Relaxed structures: R-3 Ba2BiSbO6(11-20) on I-42d CuInSe2(110)

2 cells of Ba2BiSbO6(11-20) on 2 of CuInSe2(110), with [2-201] along [1-10]; the film is strained by −3.1% and −4.5% in the plane and +3.4% along its normal. The learned potential PET-MAD placed the film on the substrate, for up to three pairs of terminations. DFT then relaxed up to 6 Å on each side of the interface, with the rest of the substrate held and the rest of the film rigid, and the same atoms of each slab alone.

The interface (24 Ba, 12 Bi, 22 Cu, 22 In, 72 O, 12 Sb and 44 Se atoms), relaxed in r2SCAN+rVV10:
208
Lattice="4.7131 6.689 0 -9.4933 6.689 0 0 0 53.76" pbc="T T F"
Se -6.941 7.616 6.597
Se 0.162 7.616 6.597
Se -2.388 4.078 6.763
Se -4.778 10.767 6.763
In -9.012 6.515 7.468
In -1.908 6.515 7.468
Cu -6.826 9.763 7.485
Cu 0.277 9.763 7.485
Cu -6.184 6.815 8.706
Cu 0.919 6.815 8.706
Se -5.91 4.343 8.809
Se 1.193 4.343 8.809
In -1.187 3.265 8.91
In -3.577 9.954 8.91
Se -3.761 7.378 9.041
Se 3.342 7.378 9.041
Se -7.209 7.451 10.809
Se -0.106 7.451 10.809
In -4.744 3.377 10.933
In 2.359 3.377 10.933
Cu -2.399 6.683 10.916
Cu 4.705 6.683 10.916
Se -2.302 4.273 11.067
Se -4.692 10.962 11.067
Se -1.115 0.937 12.857
Se -3.506 7.626 12.857
Cu -1.195 3.345 12.981
In -5.942 6.689 12.981
In 1.161 6.689 12.981
Cu -3.585 10.034 12.981
Se 1.099 4.08 13.104
Se -1.291 10.769 13.104
Se -2.453 4.08 14.903
Se -4.843 10.769 14.903
In 0 0 15.027
Cu -4.747 3.344 15.027
Cu 2.357 3.344 15.027
In -2.39 6.689 15.027
Se -7.057 7.626 15.15
Se 0.046 7.626 15.15
Se -5.862 4.282 16.949
Se 1.241 4.282 16.949
In -1.195 3.345 17.072
Cu -5.942 6.689 17.072
Cu 1.161 6.689 17.072
In -3.585 10.034 17.072
Se -3.648 7.424 17.196
Se 3.455 7.424 17.196
Se -7.199 7.424 18.994
Se -0.096 7.424 18.994
Cu 0 0 19.118
In -4.747 3.344 19.118
In 2.357 3.344 19.118
Cu -2.39 6.689 19.118
Se -2.31 4.282 19.241
Se -4.701 10.971 19.241
Se -1.115 0.937 21.04
Se -3.506 7.626 21.04
Cu -1.195 3.345 21.164
In -5.942 6.689 21.164
In 1.161 6.689 21.164
Cu -3.585 10.034 21.164
Se 1.099 4.08 21.287
Se -1.291 10.769 21.287
Se -2.556 4.079 23.001
Cu -7.069 9.95 23.142
Se -4.824 10.781 23.057
In -2.334 6.678 23.184
In 4.673 6.696 23.258
Se -7.066 7.57 23.344
Se 0.057 7.719 23.306
Cu -4.882 3.454 23.363
Se 1.165 4.418 24.829
In -1.188 3.34 25.068
Cu 1.209 6.826 25.23
In -3.544 9.988 25.184
Cu -5.939 6.673 25.277
Se -3.663 7.408 25.29
Se -5.826 4.246 25.451
Se 3.558 7.435 25.547
In 2.04 3.605 27.06
Se -2.189 4.363 27.211
Se -0.104 7.069 27.238
Se -7.03 7.738 27.152
In 0.464 9.521 27.221
Se -4.891 10.88 27.227
Cu -9.07 6.519 27.327
Cu -2.474 6.791 27.276
O -3.534 7.414 28.875
O 1.346 4.091 28.993
Bi -5.207 8.504 29.307
O -8.844 6.273 29.416
O 0.57 9.57 29.412
Bi -0.25 5.195 30.023
O -1.518 3.387 30.328
O -6.211 6.761 30.302
Ba -1.709 8.528 30.439
O -3.808 10.341 30.417
Ba 0.895 1.921 30.489
Ba 3.248 5.164 30.466
Sb -7.55 5.338 30.498
Ba -3.862 5.351 30.47
Sb -2.829 2.003 30.575
O 0.885 7.037 30.603
O -1.391 0.98 31.414
O -6.111 4.34 31.374
O 0.698 4.438 31.963
O -1.755 6.041 31.984
O -6.543 9.439 32.011
O -4 7.696 32.108
O -3.565 2.708 32.196
O -8.302 5.999 32.158
O 3.084 5.232 33.146
O -1.592 8.522 33.139
Ba -4.044 10.174 33.281
Sb 1.976 3.671 33.434
Ba 0.718 6.919 33.397
Sb -2.764 6.993 33.442
Ba -6.211 7.114 33.405
Ba -1.51 3.761 33.469
Bi -0.474 10.341 33.545
Bi 4.314 6.968 33.556
O 0.776 2.178 33.73
O -3.88 5.435 33.807
O -1.492 6.31 34.784
O -6.239 9.654 34.784
O 1.05 4.619 34.958
O -3.696 7.964 34.958
O 2.798 7.679 35.092
O -1.949 11.024 35.092
O 0.59 9.338 35.267
O -4.157 12.682 35.267
O -1.674 3.51 36.186
O -6.421 6.855 36.186
Sb -2.798 1.97 36.592
Ba 0.751 1.95 36.57
Sb -7.545 5.315 36.592
Ba -3.996 5.295 36.57
Bi -0.441 5.314 36.593
Ba 3.113 5.332 36.614
Bi -5.188 8.659 36.593
Ba -1.634 8.676 36.614
O 0.79 7.12 36.996
O -3.957 10.464 36.996
O -1.476 1.293 37.919
O -6.222 4.638 37.919
O -3.679 2.947 38.093
O -8.426 6.292 38.093
O -1.932 6.007 38.226
O -6.679 9.352 38.226
O 0.607 4.321 38.402
O -4.14 7.665 38.402
O 3.056 5.183 39.321
O -1.691 8.527 39.321
Sb 1.932 3.643 39.727
Ba -1.617 3.659 39.748
Ba -6.364 7.004 39.748
Sb -2.815 6.987 39.727
Ba 0.734 6.967 39.705
Bi 4.289 6.986 39.728
Ba -4.013 10.312 39.705
Bi -0.458 10.331 39.728
O 0.806 2.103 40.13
O -3.94 5.447 40.13
O -1.492 6.31 41.054
O -6.239 9.654 41.054
O 1.05 4.619 41.227
O -3.696 7.964 41.227
O 2.798 7.679 41.361
O -1.949 11.024 41.361
O 0.59 9.338 41.536
O -4.157 12.682 41.536
O -1.631 3.465 42.436
O -6.377 6.809 42.436
Ba 0.673 1.86 42.792
Ba -4.073 5.205 42.792
Bi -0.463 5.315 42.839
Bi -5.209 8.659 42.839
Ba 3.123 5.393 42.884
Ba -1.624 8.738 42.884
Sb 1.91 8.663 42.897
Sb -2.837 12.007 42.897
O 0.764 7.121 43.229
O -3.982 10.465 43.229
O -1.443 1.221 44.222
O -6.189 4.565 44.222
O -2.166 6.306 44.172
O -6.913 9.65 44.172
O -3.698 2.956 44.33
O -8.444 6.3 44.33
O 0.293 4.621 44.998
O -4.454 7.965 44.998
O 2.737 5.413 45.626
O -2.01 8.758 45.626
Sb 1.823 3.696 45.804
Sb -2.923 7.04 45.804
Ba 0.516 7.194 45.914
Ba -4.231 10.538 45.914
Bi -0.727 0.516 46.217
Ba -1.889 3.816 46.208
Bi -5.474 3.86 46.217
Ba -6.635 7.16 46.208
O 0.54 2.325 46.293
O -4.207 5.67 46.293
O -1.657 6.356 47.045
O -6.404 9.7 47.045
O 2.465 8.172 47.145
O -2.282 11.516 47.145

The strained slab of R-3 Ba2BiSbO6(11-20) alone (24 Ba, 12 Bi, 72 O and 12 Sb atoms), relaxed in r2SCAN+rVV10:
120
Lattice="4.7131 6.689 0 -9.4933 6.689 0 0 0 32" pbc="T T F"
O 1.401 4.122 7.037
O -3.346 7.467 7.037
O 0.797 9.284 7.124
O -3.95 12.629 7.124
O -1.401 3.312 7.933
Bi -0.115 5.102 7.946
O -6.147 6.657 7.935
Bi -4.862 8.447 7.946
Ba 1.04 1.794 7.977
Ba -3.707 5.138 7.976
Ba 3.357 5.112 8.254
Ba -1.39 8.456 8.254
Sb -2.67 1.915 8.376
Sb -7.416 5.26 8.377
O 1.118 6.893 8.542
O -3.629 10.238 8.543
O -1.146 0.976 9.156
O -5.892 4.32 9.155
O -1.864 6.007 9.839
O -6.61 9.351 9.839
O 0.618 4.395 9.935
O -4.129 7.74 9.935
O -3.441 2.646 10.005
O -8.187 5.99 10.005
O 3.107 5.186 10.947
O -1.639 8.53 10.947
Bi -0.374 0.287 11.335
Bi -5.12 3.632 11.335
Sb 1.968 3.638 11.267
Ba 0.748 6.896 11.275
Sb -2.778 6.982 11.267
Ba -3.999 10.24 11.275
Ba -1.503 3.747 11.361
Ba -6.25 7.091 11.361
O 0.797 2.142 11.704
O -3.95 5.487 11.704
O -1.469 6.308 12.624
O -6.215 9.653 12.624
O 1.074 4.618 12.798
O -3.672 7.962 12.798
O 2.821 7.678 12.931
O -1.925 11.022 12.931
O 0.614 9.336 13.107
O -4.133 12.68 13.107
O -1.65 3.509 14.026
O -6.397 6.853 14.026
Ba 0.775 1.948 14.41
Sb -2.774 1.969 14.432
Sb -7.521 5.313 14.432
Ba -3.972 5.293 14.41
Bi -0.417 5.312 14.433
Bi -5.164 8.657 14.433
Ba 3.136 5.33 14.454
Ba -1.61 8.674 14.454
O 0.814 7.118 14.835
O -3.933 10.463 14.835
O -1.452 1.291 15.759
O -6.198 4.636 15.759
O -3.656 2.945 15.932
O -8.402 6.29 15.932
O -1.908 6.005 16.066
O -6.655 9.35 16.066
O 0.631 4.319 16.242
O -4.116 7.664 16.242
O 3.08 5.181 17.161
O -1.667 8.525 17.161
Ba 0.758 6.965 17.545
Ba -3.989 10.31 17.545
Bi -0.401 0.296 17.568
Bi -5.147 3.64 17.568
Sb 1.956 3.641 17.567
Ba -1.593 3.658 17.588
Ba -6.34 7.002 17.588
Sb -2.791 6.986 17.567
O 0.83 2.101 17.97
O -3.916 5.446 17.97
O -1.469 6.308 18.894
O -6.215 9.653 18.894
O 1.074 4.618 19.067
O -3.672 7.962 19.067
O 2.821 7.678 19.201
O -1.925 11.022 19.201
O 0.614 9.336 19.376
O -4.133 12.68 19.376
O -1.607 3.463 20.276
O -6.353 6.807 20.276
Ba 0.697 1.859 20.632
Ba -4.049 5.203 20.632
Sb -2.78 1.972 20.736
Sb -7.526 5.317 20.736
Bi -0.439 5.313 20.679
Ba 3.147 5.391 20.724
Bi -5.185 8.658 20.679
Ba -1.6 8.736 20.724
O 0.788 7.119 21.069
O -3.959 10.463 21.069
O -2.142 6.304 22.012
O -6.889 9.648 22.012
O -1.419 1.219 22.062
O -6.166 4.564 22.062
O -3.674 2.954 22.17
O -8.42 6.298 22.17
O 0.317 4.619 22.838
O -4.43 7.963 22.838
O 2.761 5.412 23.466
O -1.986 8.756 23.466
Sb 1.847 3.694 23.644
Sb -2.9 7.038 23.644
Ba 0.54 7.192 23.754
Ba -4.207 10.536 23.754
Ba -1.865 3.814 24.048
Ba -6.612 7.158 24.048
Bi -0.704 0.514 24.056
O 0.564 2.324 24.133
Bi -5.45 3.859 24.056
O -4.183 5.668 24.133
O -1.634 6.354 24.884
O -6.38 9.699 24.884
O 2.488 8.17 24.985
O -2.258 11.514 24.985

The interface (24 Ba, 12 Bi, 22 Cu, 22 In, 72 O, 12 Sb and 44 Se atoms), relaxed in r2SCAN+rVV10:
208
Lattice="4.7131 6.689 0 -9.4933 6.689 0 0 0 53.76" pbc="T T F"
Se -6.941 7.616 6.565
Se 0.162 7.616 6.565
Se -2.388 4.078 6.731
Se -4.778 10.767 6.731
In -9.012 6.515 7.436
In -1.908 6.515 7.436
Cu -6.826 9.763 7.453
Cu 0.277 9.763 7.453
Cu -6.184 6.815 8.674
Cu 0.919 6.815 8.674
Se -5.91 4.343 8.777
Se 1.193 4.343 8.777
In -1.187 3.265 8.878
In -3.577 9.954 8.878
Se -3.761 7.378 9.009
Se 3.342 7.378 9.009
Se -7.209 7.451 10.777
Se -0.106 7.451 10.777
In -4.744 3.377 10.901
In 2.359 3.377 10.901
Cu -2.399 6.683 10.884
Cu 4.705 6.683 10.884
Se -2.302 4.273 11.035
Se -4.692 10.962 11.035
Se -1.115 0.937 12.825
Se -3.506 7.626 12.825
Cu -1.195 3.345 12.949
In -5.942 6.689 12.949
In 1.161 6.689 12.949
Cu -3.585 10.034 12.949
Se 1.099 4.08 13.073
Se -1.291 10.769 13.073
Se -2.453 4.08 14.871
Se -4.843 10.769 14.871
In 0 0 14.995
Cu -4.747 3.344 14.995
Cu 2.357 3.344 14.995
In -2.39 6.689 14.995
Se -7.057 7.626 15.118
Se 0.046 7.626 15.118
Se -5.862 4.282 16.917
Se 1.241 4.282 16.917
In -1.195 3.345 17.04
Cu -5.942 6.689 17.04
Cu 1.161 6.689 17.04
In -3.585 10.034 17.04
Se -3.648 7.424 17.164
Se 3.455 7.424 17.164
Se -7.199 7.424 18.962
Se -0.096 7.424 18.962
Cu 0 0 19.086
In -4.747 3.344 19.086
In 2.357 3.344 19.086
Cu -2.39 6.689 19.086
Se -2.31 4.282 19.21
Se -4.701 10.971 19.21
Se -1.115 0.937 21.008
Se -3.506 7.626 21.008
Cu -1.195 3.345 21.132
In -5.942 6.689 21.132
In 1.161 6.689 21.132
Cu -3.585 10.034 21.132
Se 1.099 4.08 21.255
Se -1.291 10.769 21.255
Se -2.557 4.081 22.969
Se -4.824 10.782 23.025
Cu -7.069 9.951 23.11
In -2.336 6.681 23.154
In 4.674 6.698 23.227
Cu -4.882 3.457 23.332
Se -7.065 7.572 23.312
Se 0.056 7.722 23.271
Se 1.162 4.418 24.795
In -1.192 3.344 25.039
Cu -5.934 6.683 25.246
Cu 1.206 6.825 25.192
In -3.551 9.99 25.156
Se -3.656 7.41 25.267
Se -5.833 4.254 25.417
Se 3.555 7.437 25.513
In 2.034 3.613 27.03
Se -7.036 7.744 27.117
Se -2.193 4.362 27.182
Se -0.095 7.077 27.204
In 0.445 9.537 27.19
Se -4.895 10.89 27.198
Cu -9.095 6.543 27.302
Cu -2.466 6.796 27.26
O -3.545 7.422 28.844
O 1.327 4.103 28.961
Bi -5.221 8.515 29.262
O -8.884 6.305 29.378
O 0.523 9.597 29.374
Bi -0.261 5.205 29.983
O -1.582 3.444 30.314
O -6.258 6.802 30.275
Ba -1.744 8.558 30.435
O -3.845 10.373 30.393
Ba 0.88 1.946 30.492
Sb -2.872 2.035 30.538
Ba 3.215 5.203 30.455
Sb -7.587 5.37 30.462
Ba -3.878 5.379 30.472
O 0.848 7.064 30.581
O -6.149 4.386 31.349
O -1.425 1.03 31.377
O 0.676 4.411 31.88
O -4.03 7.654 32.028
O -3.636 2.746 32.146
O -8.365 6.043 32.109
O -1.726 6.075 32.076
O -6.518 9.481 32.09
O 2.98 5.313 33.132
O -1.702 8.602 33.132
Ba -4.109 10.222 33.254
Sb 1.913 3.726 33.438
Ba -1.556 3.775 33.45
Sb -2.829 7.038 33.441
Ba 0.646 6.967 33.376
Ba -6.257 7.138 33.383
Bi -5.212 3.675 33.539
Bi -0.423 0.297 33.552
O 0.791 2.17 33.717
O -3.865 5.425 33.815
O 0.801 4.702 34.779
O -3.946 8.047 34.779
O -1.647 6.528 34.953
O -6.394 9.872 34.953
O 0.647 9.203 35.086
O -4.1 12.547 35.086
O 2.951 7.682 35.262
O -1.795 11.026 35.262
O -1.774 3.589 36.181
O -6.521 6.934 36.181
Sb -2.846 2.012 36.587
Ba 0.687 2.003 36.565
Ba -4.059 5.348 36.565
Sb -7.593 5.357 36.587
Bi -0.491 5.357 36.588
Ba 3.076 5.365 36.609
Bi -5.237 8.701 36.588
Ba -1.67 8.709 36.609
O 0.795 7.123 36.99
O -3.951 10.468 36.99
O -3.929 3.03 37.914
O -8.676 6.374 37.914
O -1.63 1.511 38.087
O -6.377 4.856 38.087
O 0.664 4.186 38.221
O -4.083 7.53 38.221
O -1.779 6.01 38.397
O -6.525 9.354 38.397
O 2.955 5.261 39.316
O -1.791 8.606 39.316
Bi -0.474 0.34 39.723
Bi -5.221 3.685 39.723
Ba -1.653 3.693 39.743
Sb 1.883 3.685 39.722
Ba -6.4 7.037 39.743
Sb -2.863 7.029 39.722
Ba 0.67 7.02 39.7
Ba -4.076 10.364 39.7
O 0.812 2.107 40.125
O -3.934 5.451 40.125
O 0.801 4.702 41.049
O -3.946 8.047 41.049
O -1.647 6.528 41.222
O -6.394 9.872 41.222
O 0.647 9.203 41.356
O -4.1 12.547 41.356
O 2.951 7.682 41.531
O -1.795 11.026 41.531
O -1.762 3.565 42.44
O -6.508 6.909 42.44
Ba 0.614 1.922 42.801
Ba -4.133 5.266 42.801
Bi -0.532 5.373 42.832
Bi -5.278 8.718 42.832
Sb -2.845 2.004 42.886
Sb -7.591 5.349 42.886
Ba 3.102 5.428 42.906
Ba -1.645 8.773 42.906
O 0.793 7.105 43.228
O -3.954 10.45 43.228
O -3.879 2.981 44.227
O -8.626 6.325 44.227
O -2.204 6.33 44.204
O -6.95 9.675 44.204
O -1.514 1.396 44.318
O -6.261 4.74 44.318
O 0.256 4.635 44.982
O -4.491 7.98 44.982
O 2.685 5.459 45.646
O -2.061 8.803 45.646
Sb 1.778 3.735 45.829
Sb -2.968 7.079 45.829
Ba 0.465 7.23 45.913
Ba -4.282 10.574 45.913
Ba -1.949 3.848 46.151
Ba -6.695 7.192 46.151
Bi -0.797 0.584 46.254
O 0.501 2.369 46.342
Bi -5.543 3.928 46.254
O -4.246 5.713 46.342
O -1.685 6.385 47.047
O -6.431 9.729 47.047
O 2.393 8.233 47.178
O -2.353 11.577 47.178

The strained slab of R-3 Ba2BiSbO6(11-20) alone (24 Ba, 12 Bi, 72 O and 12 Sb atoms), relaxed in r2SCAN+rVV10:
120
Lattice="4.7131 6.689 0 -9.4933 6.689 0 0 0 32" pbc="T T F"
O 1.365 4.154 6.999
O -3.383 7.499 6.998
O 0.718 9.346 7.12
O -4.027 12.689 7.119
O -1.458 3.345 7.867
Bi -0.155 5.122 7.907
O -6.207 6.692 7.873
Bi -4.902 8.468 7.907
Ba 0.997 1.846 8.016
Ba -3.749 5.191 8.016
Ba 3.302 5.161 8.25
Ba -1.445 8.505 8.249
Sb -2.729 1.961 8.344
Sb -7.475 5.305 8.345
O 1.064 6.933 8.51
O -3.683 10.277 8.513
O -1.212 1.041 9.16
O -5.957 4.385 9.158
O 0.587 4.327 9.842
O -4.16 7.672 9.842
O -1.799 6.061 9.936
O -6.546 9.406 9.937
O -3.503 2.706 9.969
O -8.25 6.049 9.969
O 2.994 5.274 10.943
O -1.752 8.618 10.943
Ba 0.67 6.946 11.247
Ba -4.077 10.29 11.248
Bi -0.406 0.313 11.336
Bi -5.152 3.658 11.336
Sb 1.906 3.692 11.274
Sb -2.84 7.037 11.274
Ba -1.549 3.771 11.354
Ba -6.295 7.115 11.353
O 0.82 2.131 11.697
O -3.927 5.476 11.697
O 0.822 4.702 12.626
O -3.925 8.046 12.626
O -1.625 6.527 12.799
O -6.372 9.872 12.799
O 0.668 9.202 12.933
O -4.078 12.547 12.933
O 2.973 7.681 13.108
O -1.774 11.026 13.108
O -1.753 3.589 14.028
O -6.5 6.933 14.028
Sb -2.825 2.012 14.433
Ba 0.709 2.003 14.411
Ba -4.038 5.347 14.411
Sb -7.572 5.357 14.433
Bi -0.469 5.356 14.434
Bi -5.216 8.701 14.434
Ba 3.098 5.364 14.455
Ba -1.649 8.709 14.455
O 0.817 7.123 14.837
O -3.93 10.468 14.837
O -3.908 3.029 15.76
O -8.655 6.374 15.76
O -1.609 1.511 15.934
O -6.355 4.855 15.934
O 0.685 4.186 16.067
O -4.062 7.53 16.067
O -1.757 6.009 16.243
O -6.504 9.354 16.243
O 2.977 5.261 17.162
O -1.77 8.605 17.162
Ba 0.692 7.019 17.546
Ba -4.055 10.364 17.546
Bi -0.453 0.34 17.569
Bi -5.199 3.684 17.569
Ba -1.632 3.692 17.59
Sb 1.905 3.684 17.568
Ba -6.379 7.037 17.59
Sb -2.842 7.029 17.568
O 0.834 2.106 17.972
O -3.913 5.451 17.972
O 0.822 4.702 18.895
O -3.925 8.046 18.895
O -1.625 6.527 19.069
O -6.372 9.872 19.069
O 0.668 9.202 19.202
O -4.078 12.547 19.202
O 2.973 7.681 19.378
O -1.774 11.026 19.378
O -1.74 3.564 20.286
O -6.487 6.909 20.286
Ba 0.635 1.922 20.647
Ba -4.111 5.266 20.647
Sb -2.823 2.004 20.733
Sb -7.57 5.349 20.733
Bi -0.51 5.373 20.679
Bi -5.257 8.717 20.679
Ba 3.123 5.428 20.753
Ba -1.624 8.773 20.753
O 0.814 7.105 21.074
O -3.932 10.449 21.074
O -3.858 2.98 22.074
O -8.604 6.325 22.074
O -2.182 6.33 22.05
O -6.929 9.675 22.05
O -1.493 1.395 22.164
O -6.239 4.74 22.164
O 0.277 4.635 22.828
O -4.469 7.979 22.828
O 2.707 5.458 23.492
O -2.04 8.803 23.492
Sb 1.8 3.734 23.676
Sb -2.947 7.079 23.676
Ba 0.487 7.229 23.759
Ba -4.26 10.574 23.759
Ba -1.927 3.848 23.997
Ba -6.674 7.192 23.997
Bi -0.775 0.584 24.101
Bi -5.522 3.928 24.101
O 0.522 2.368 24.188
O -4.225 5.713 24.188
O -1.663 6.385 24.893
O -6.41 9.729 24.893
O 2.415 8.232 25.024
O -2.332 11.577 25.024
